Relaxed structures: P63/mmc Nb2GaC(0001) on R3m BaTiO3(11-20)

8 cells of Nb2GaC(0001) on 3 of BaTiO3(11-20), with [1-100] along [1-102]; the film is strained by +4.6% and −4.0% in the plane and −0.1% along its normal. The learned potential PET-MAD placed the film on the substrate, for up to three pairs of terminations. DFT then relaxed up to 6 Å on each side of the interface, with the rest of the substrate held and the rest of the film rigid, and the same atoms of each slab alone.

The interface (21 Ba, 16 C, 16 Ga, 32 Nb, 63 O and 21 Ti atoms), relaxed in r2SCAN+rVV10:
169
Lattice="0.0153 5.6645 0 -12.0047 0 0 0 0 46.08" pbc="T T F"
O -10.03 4.232 6.933
O -6.028 4.232 6.933
O -2.026 4.232 6.933
Ba -8.007 5.642 7.965
Ba -4.006 5.642 7.965
Ba -0.004 5.642 7.965
O -8.044 2.667 8.108
O -4.043 2.667 8.108
O -0.041 2.667 8.108
Ti -10 3.031 8.188
Ti -5.999 3.031 8.188
Ti -1.997 3.031 8.188
O -10.047 1.244 9.449
O -6.046 1.244 9.449
O -2.044 1.244 9.449
O -10.034 4.158 9.6
O -6.033 4.158 9.6
O -2.031 4.158 9.6
Ti -9.947 0.079 10.907
Ti -5.945 0.079 10.907
Ti -1.943 0.079 10.907
O -8.064 5.612 10.91
O -4.062 5.612 10.91
O -0.061 5.612 10.91
Ba -7.998 2.823 10.963
Ba -3.997 2.823 10.963
Ba 0.005 2.823 10.963
O -10.043 1.338 12.328
O -6.042 1.338 12.328
O -2.04 1.338 12.328
O -10.036 4.17 12.363
O -6.034 4.17 12.363
O -2.032 4.17 12.363
O -8.064 2.771 13.759
O -4.062 2.771 13.759
O -0.06 2.771 13.759
Ti -9.958 2.886 13.759
Ti -5.956 2.886 13.759
Ti -1.955 2.886 13.759
Ba -7.99 5.661 13.759
Ba -3.989 5.661 13.759
Ba 0.013 5.661 13.759
O -10.043 1.338 15.19
O -6.042 1.338 15.19
O -2.04 1.338 15.19
O -10.036 4.17 15.155
O -6.034 4.17 15.155
O -2.032 4.17 15.155
Ti -9.966 0.054 16.586
Ti -5.964 0.054 16.586
Ti -1.962 0.054 16.586
Ba -7.998 2.829 16.586
Ba -3.997 2.829 16.586
Ba 0.005 2.829 16.586
O -8.056 5.604 16.586
O -4.054 5.604 16.586
O -0.053 5.604 16.586
O -10.043 1.338 17.982
O -6.042 1.338 17.982
O -2.04 1.338 17.982
O -10.036 4.17 18.017
O -6.034 4.17 18.017
O -2.032 4.17 18.017
O -8.064 2.771 19.413
O -4.062 2.771 19.413
O -0.06 2.771 19.413
Ti -9.958 2.886 19.413
Ti -5.956 2.886 19.413
Ti -1.955 2.886 19.413
Ba -7.99 5.661 19.413
Ba -3.989 5.661 19.413
Ba 0.013 5.661 19.413
O -10.021 4.218 20.846
O -10.041 1.389 20.889
O -6.023 1.388 20.894
O -2.032 1.404 20.936
O -6 4.218 20.852
O -2.01 4.231 20.86
Ba -8.01 2.811 22.181
Ba -3.984 2.811 22.237
Ba -0.027 2.812 22.219
O -8.009 5.637 22.233
Ti -2.008 5.621 22.201
Ti -10.015 5.662 22.161
Ti -6.006 5.661 22.162
O -4.015 5.636 22.28
O -0.014 5.637 22.278
O -9.996 4.217 23.7
O -6.043 4.215 23.722
O -2.021 4.296 23.745
O -10.039 1.398 23.75
O -6.008 1.402 23.765
O -2.018 1.498 23.946
Ba -8.015 5.616 24.909
Ba -11.991 0.004 24.956
Ti -9.973 2.825 24.975
Ti -6.031 2.823 24.988
Ba -4.009 5.663 24.964
Ti -1.895 2.922 25.154
O -8.051 2.629 25.258
O -11.942 2.902 25.335
O -4.197 2.897 25.459
O -9.739 4.12 26.559
O -6.426 4.094 26.594
O -2.034 4.59 26.583
Nb -8.058 2.74 27.565
Nb -11.089 2.844 27.784
Nb -5.049 2.859 27.802
Nb -9.628 0.077 27.95
Nb -6.526 0.074 27.956
Nb -2.07 2.968 28.024
Nb -3.477 0.014 28.083
Nb -0.678 0.028 28.069
C -9.574 2.01 29.026
C -6.571 2.012 29.034
C -8.066 4.72 28.993
C -11.089 4.722 29.107
C -5.045 4.722 29.124
C -3.562 1.921 29.157
C -0.578 1.93 29.159
C -2.061 4.744 29.333
Nb -11.021 0.995 30.333
Nb -8.077 1.017 30.299
Nb -5.13 0.999 30.336
Nb -9.54 3.796 30.275
Nb -6.601 3.799 30.289
Nb -2.07 0.989 30.42
Nb -3.61 3.781 30.391
Nb -0.517 3.781 30.387
Ga -11.068 2.796 32.506
Ga -8.067 2.796 32.506
Ga -5.066 2.796 32.506
Ga -2.065 2.796 32.506
Ga -9.56 5.628 32.506
Ga -6.559 5.628 32.506
Ga -3.558 5.628 32.506
Ga -0.557 5.628 32.506
Nb -11.078 0.963 34.661
Nb -8.077 0.963 34.661
Nb -5.076 0.963 34.661
Nb -2.075 0.963 34.661
Nb -9.57 3.795 34.661
Nb -6.569 3.795 34.661
Nb -3.567 3.795 34.661
Nb -0.566 3.795 34.661
C -9.577 1.92 35.885
C -6.575 1.92 35.885
C -3.574 1.92 35.885
C -0.573 1.92 35.885
C -11.07 4.753 35.885
C -8.068 4.753 35.885
C -5.067 4.753 35.885
C -2.066 4.753 35.885
Nb -9.581 0.042 37.109
Nb -6.58 0.042 37.109
Nb -3.579 0.042 37.109
Nb -0.578 0.042 37.109
Nb -11.074 2.874 37.109
Nb -8.073 2.874 37.109
Nb -5.072 2.874 37.109
Nb -2.071 2.874 37.109
Ga -11.075 1.026 39.212
Ga -8.074 1.026 39.212
Ga -5.073 1.026 39.212
Ga -2.072 1.026 39.212
Ga -9.567 3.858 39.212
Ga -6.566 3.858 39.212
Ga -3.565 3.858 39.212
Ga -0.564 3.858 39.212

The strained slab of P63/mmc Nb2GaC(0001) alone (16 C, 16 Ga and 32 Nb atoms), relaxed in r2SCAN+rVV10:
64
Lattice="0.0153 5.6645 0 -12.0047 0 0 0 0 25.6" pbc="T T F"
Nb -9.594 0.11 7.163
Nb -6.592 0.11 7.163
Nb -3.591 0.11 7.163
Nb -0.59 0.11 7.163
Nb -11.086 2.942 7.163
Nb -8.085 2.942 7.163
Nb -5.084 2.942 7.163
Nb -2.083 2.942 7.163
C -9.587 1.981 8.315
C -6.586 1.981 8.315
C -3.585 1.981 8.315
C -0.584 1.981 8.315
C -11.08 4.814 8.315
C -8.079 4.814 8.315
C -5.078 4.814 8.315
C -2.076 4.814 8.315
Nb -11.089 1.024 9.551
Nb -8.088 1.024 9.551
Nb -5.087 1.024 9.551
Nb -2.086 1.024 9.551
Nb -9.581 3.856 9.551
Nb -6.58 3.856 9.551
Nb -3.578 3.856 9.551
Nb -0.577 3.856 9.551
Ga -9.588 0.013 11.713
Ga -6.587 0.013 11.713
Ga -3.586 0.013 11.713
Ga -0.585 0.013 11.713
Ga -11.081 2.845 11.713
Ga -8.08 2.845 11.713
Ga -5.079 2.845 11.713
Ga -2.078 2.845 11.713
Nb -11.091 1.012 13.869
Nb -8.09 1.012 13.869
Nb -5.088 1.012 13.869
Nb -2.087 1.012 13.869
Nb -9.582 3.844 13.869
Nb -6.581 3.844 13.869
Nb -3.58 3.844 13.869
Nb -0.579 3.844 13.869
C -9.589 1.97 15.092
C -6.588 1.97 15.092
C -3.587 1.97 15.092
C -0.586 1.97 15.092
C -11.082 4.802 15.092
C -8.081 4.802 15.092
C -5.08 4.802 15.092
C -2.079 4.802 15.092
Nb -9.594 0.091 16.316
Nb -6.593 0.091 16.316
Nb -3.592 0.091 16.316
Nb -0.591 0.091 16.316
Nb -11.087 2.923 16.316
Nb -8.086 2.923 16.316
Nb -5.085 2.923 16.316
Nb -2.083 2.923 16.316
Ga -11.088 1.075 18.419
Ga -8.087 1.075 18.419
Ga -5.086 1.075 18.419
Ga -2.085 1.075 18.419
Ga -9.58 3.908 18.419
Ga -6.579 3.908 18.419
Ga -3.578 3.908 18.419
Ga -0.577 3.908 18.419

The interface (21 Ba, 16 C, 16 Ga, 32 Nb, 63 O and 21 Ti atoms), relaxed in r2SCAN+rVV10:
169
Lattice="0.0153 5.6645 0 -12.0047 0 0 0 0 46.08" pbc="T T F"
O -10.03 4.232 6.839
O -6.028 4.232 6.839
O -2.026 4.232 6.839
Ba -8.007 5.642 7.871
Ba -4.006 5.642 7.871
Ba -0.004 5.642 7.871
O -8.044 2.667 8.014
O -4.043 2.667 8.014
O -0.041 2.667 8.014
Ti -10 3.031 8.094
Ti -5.999 3.031 8.094
Ti -1.997 3.031 8.094
O -10.047 1.244 9.355
O -6.046 1.244 9.355
O -2.044 1.244 9.355
O -10.034 4.158 9.505
O -6.033 4.158 9.505
O -2.031 4.158 9.505
Ti -9.947 0.079 10.813
Ti -5.945 0.079 10.813
Ti -1.943 0.079 10.813
O -8.064 5.612 10.816
O -4.062 5.612 10.816
O -0.061 5.612 10.816
Ba -7.998 2.823 10.869
Ba -3.997 2.823 10.869
Ba 0.005 2.823 10.869
O -10.043 1.338 12.234
O -6.042 1.338 12.234
O -2.04 1.338 12.234
O -10.036 4.17 12.269
O -6.034 4.17 12.269
O -2.032 4.17 12.269
O -8.064 2.771 13.665
O -4.062 2.771 13.665
O -0.06 2.771 13.665
Ti -9.958 2.886 13.665
Ti -5.956 2.886 13.665
Ti -1.955 2.886 13.665
Ba -7.99 5.661 13.665
Ba -3.989 5.661 13.665
Ba 0.013 5.661 13.665
O -10.043 1.338 15.096
O -6.042 1.338 15.096
O -2.04 1.338 15.096
O -10.036 4.17 15.061
O -6.034 4.17 15.061
O -2.032 4.17 15.061
Ti -9.966 0.054 16.492
Ti -5.964 0.054 16.492
Ti -1.962 0.054 16.492
Ba -7.998 2.829 16.492
Ba -3.997 2.829 16.492
Ba 0.005 2.829 16.492
O -8.056 5.604 16.492
O -4.054 5.604 16.492
O -0.053 5.604 16.492
O -10.043 1.338 17.887
O -6.042 1.338 17.887
O -2.04 1.338 17.887
O -10.036 4.17 17.923
O -6.034 4.17 17.923
O -2.032 4.17 17.923
O -8.064 2.771 19.319
O -4.062 2.771 19.319
O -0.06 2.771 19.319
Ti -9.958 2.886 19.319
Ti -5.956 2.886 19.319
Ti -1.955 2.886 19.319
Ba -7.99 5.661 19.319
Ba -3.989 5.661 19.319
Ba 0.013 5.661 19.319
O -10.037 4.183 20.72
O -6.028 4.181 20.719
O -2.03 4.179 20.743
O -10.05 1.345 20.79
O -6.032 1.338 20.787
O -2.039 1.34 20.799
Ti -9.969 0.018 22.127
Ti -5.947 0.007 22.137
Ti -1.973 0.007 22.142
Ba -7.987 2.789 22.104
Ba -3.985 2.792 22.135
Ba -0.013 2.788 22.126
O -8.07 5.602 22.168
O -4.047 5.585 22.173
O -0.071 5.585 22.178
O -10.049 4.106 23.506
O -6.037 4.113 23.506
O -10.098 1.233 23.642
O -6.021 1.242 23.628
O -2.049 4.151 23.616
O -2.064 1.278 23.657
O -8.102 2.636 24.846
Ti -9.922 2.862 24.839
O -0.094 2.697 24.94
Ti -5.925 2.837 24.86
Ti -1.931 2.817 24.915
O -4.079 2.732 24.951
Ba -7.984 5.575 24.982
Ba -0.006 5.581 25.003
Ba -4.008 5.608 25.072
O -9.99 4.136 26.203
O -6.189 4.088 26.196
O -2.008 4.044 26.467
Ga -5.837 1.255 27.788
Ga -2.208 1.315 27.793
Ga -8.642 1.374 27.982
Ga -11.31 1.535 27.982
Ga -6.417 4.047 28.02
Ga -3.373 4.003 28.026
Ga -9.778 4.29 28.03
Ga -0.783 4.268 28.068
Nb -6.823 2.434 30.126
Nb -3.794 2.426 30.085
Nb -0.789 2.446 30.138
Nb -11.276 5.302 30.111
Nb -8.268 5.293 30.068
Nb -5.257 5.295 30.066
Nb -2.268 5.304 30.139
Nb -9.8 2.461 30.195
C -6.784 0.569 31.322
C -3.794 0.592 31.333
C -8.287 3.437 31.346
C -5.29 3.415 31.298
C -2.303 3.405 31.332
C -9.784 0.565 31.354
C -0.783 0.581 31.364
C -11.306 3.428 31.36
Nb -6.778 4.378 32.548
Nb -11.292 1.532 32.596
Nb -8.282 1.531 32.585
Nb -5.294 1.54 32.56
Nb -2.298 1.544 32.581
Nb -9.781 4.377 32.574
Nb -3.798 4.367 32.553
Nb -0.791 4.367 32.575
Ga -9.796 2.549 34.711
Ga -6.794 2.549 34.711
Ga -3.793 2.549 34.711
Ga -0.792 2.549 34.711
Ga -11.289 5.381 34.711
Ga -8.287 5.381 34.711
Ga -5.286 5.381 34.711
Ga -2.285 5.381 34.711
Nb -11.294 1.553 36.871
Nb -8.293 1.553 36.871
Nb -5.292 1.553 36.871
Nb -2.291 1.553 36.871
Nb -9.786 4.385 36.871
Nb -6.785 4.385 36.871
Nb -3.784 4.385 36.871
Nb -0.782 4.385 36.871
C -9.796 0.582 38.08
C -6.795 0.582 38.08
C -3.794 0.582 38.08
C -0.793 0.582 38.08
C -11.289 3.414 38.08
C -8.288 3.414 38.08
C -5.287 3.414 38.08
C -2.286 3.414 38.08
Nb -9.79 2.457 39.242
Nb -6.788 2.457 39.242
Nb -3.787 2.457 39.242
Nb -0.786 2.457 39.242
Nb -11.283 5.29 39.242
Nb -8.281 5.29 39.242
Nb -5.28 5.29 39.242
Nb -2.279 5.29 39.242

The strained slab of P63/mmc Nb2GaC(0001) alone (16 C, 16 Ga and 32 Nb atoms), relaxed in r2SCAN+rVV10:
64
Lattice="0.0153 5.6645 0 -12.0047 0 0 0 0 25.6" pbc="T T F"
Ga -11.317 1.385 7.121
Ga -8.316 1.385 7.121
Ga -5.315 1.385 7.121
Ga -2.314 1.385 7.121
Ga -9.809 4.217 7.121
Ga -6.808 4.217 7.121
Ga -3.807 4.217 7.121
Ga -0.806 4.217 7.121
Nb -9.816 2.421 9.306
Nb -6.815 2.421 9.306
Nb -3.814 2.421 9.306
Nb -0.813 2.421 9.306
Nb -11.309 5.253 9.306
Nb -8.308 5.253 9.306
Nb -5.307 5.253 9.306
Nb -2.306 5.253 9.306
C -9.823 0.555 10.525
C -6.822 0.555 10.525
C -3.821 0.555 10.525
C -0.82 0.555 10.525
C -11.316 3.387 10.525
C -8.315 3.387 10.525
C -5.314 3.387 10.525
C -2.312 3.387 10.525
Nb -11.322 1.508 11.751
Nb -8.321 1.508 11.751
Nb -5.32 1.508 11.751
Nb -2.319 1.508 11.751
Nb -9.814 4.34 11.751
Nb -6.813 4.34 11.751
Nb -3.812 4.34 11.751
Nb -0.81 4.34 11.751
Ga -9.822 2.513 13.887
Ga -6.821 2.513 13.887
Ga -3.82 2.513 13.887
Ga -0.819 2.513 13.887
Ga -11.315 5.345 13.887
Ga -8.314 5.345 13.887
Ga -5.313 5.345 13.887
Ga -2.312 5.345 13.887
Nb -11.321 1.516 16.047
Nb -8.32 1.516 16.047
Nb -5.319 1.516 16.047
Nb -2.317 1.516 16.047
Nb -9.813 4.349 16.047
Nb -6.811 4.349 16.047
Nb -3.81 4.349 16.047
Nb -0.809 4.349 16.047
C -9.823 0.545 17.256
C -6.822 0.545 17.256
C -3.821 0.545 17.256
C -0.82 0.545 17.256
C -11.316 3.378 17.256
C -8.315 3.378 17.256
C -5.314 3.378 17.256
C -2.312 3.378 17.256
Nb -9.816 2.421 18.418
Nb -6.815 2.421 18.418
Nb -3.814 2.421 18.418
Nb -0.813 2.421 18.418
Nb -11.309 5.253 18.418
Nb -8.308 5.253 18.418
Nb -5.307 5.253 18.418
Nb -2.306 5.253 18.418
